Relaxed crystal structures

PbThI6 (Amm2), relaxed in r2SCAN+rVV10:
{"group": "Amm2", "cell": {"a": 9.991, "b": 4.409, "c": 13.946}, "sites": [["Th", "2a", 0, 0, 0.256], ["Pb", "2b", 0.5, 0, 0.7286], ["I", "2a", 0, 0, 0.9174], ["I", "2b", 0.5, 0, 0.0675], ["I", "4c", 0.2985, 0, 0.3491], ["I", "4c", 0.1774, 0, 0.6399]]}

BiThI7 (C2/m), relaxed in r2SCAN+rVV10:
{"group": "C2/m", "cell": {"a": 7.394, "b": 31.277, "c": 6.928, "beta": 89.68}, "sites": [["Th", "4g", 0, 0.0731, 0], ["Bi", "4g", 0, 0.2144, 0], ["I", "4i", 0.8219, 0, 0.2488], ["I", "8j", 0.3211, 0.0733, 0.2589], ["I", "8j", 0.8243, 0.144, 0.2573], ["I", "8j", 0.3377, 0.2152, 0.2579]]}

PbThI6 (R-3), relaxed in r2SCAN+rVV10:
{"group": "R-3", "cell": {"a": 7.622, "c": 21.089}, "sites": [["Th", "3a", 0, 0, 0], ["Pb", "3b", 0, 0, 0.5], ["I", "18f", 0.3433, 0.3204, 0.0822]]}

PbThI6 (P21/m), relaxed in r2SCAN+rVV10:
{"group": "P2_1/m", "cell": {"a": 8.788, "b": 10.045, "c": 7.332, "beta": 107.51}, "sites": [["Th", "2e", 0.8804, 0.25, 0.0158], ["Pb", "2e", 0.3817, 0.25, 0.014], ["I", "2e", 0.2005, 0.25, 0.3424], ["I", "2e", 0.7196, 0.25, 0.3376], ["I", "4f", 0.0597, 0.0647, 0.7859], ["I", "4f", 0.5878, 0.066, 0.7904]]}

ThSnI6 (P21/m), relaxed in r2SCAN+rVV10:
{"group": "P2_1/m", "cell": {"a": 8.741, "b": 9.965, "c": 7.32, "beta": 107.43}, "sites": [["Th", "2e", 0.8814, 0.25, 0.0163], ["Sn", "2e", 0.3865, 0.25, 0.0239], ["I", "2e", 0.2047, 0.25, 0.3422], ["I", "2e", 0.7157, 0.25, 0.3379], ["I", "4f", 0.0614, 0.0647, 0.7862], ["I", "4f", 0.5857, 0.0661, 0.7932]]}

ThGeI6 (P-31c), relaxed in r2SCAN+rVV10:
{"group": "P-31c", "cell": {"a": 7.532, "c": 13.807}, "sites": [["Th", "2c", "1/3", "2/3", 0.25], ["Ge", "2a", 0, 0, 0.25], ["I", "12i", 0.3239, 0.3258, 0.3758]]}
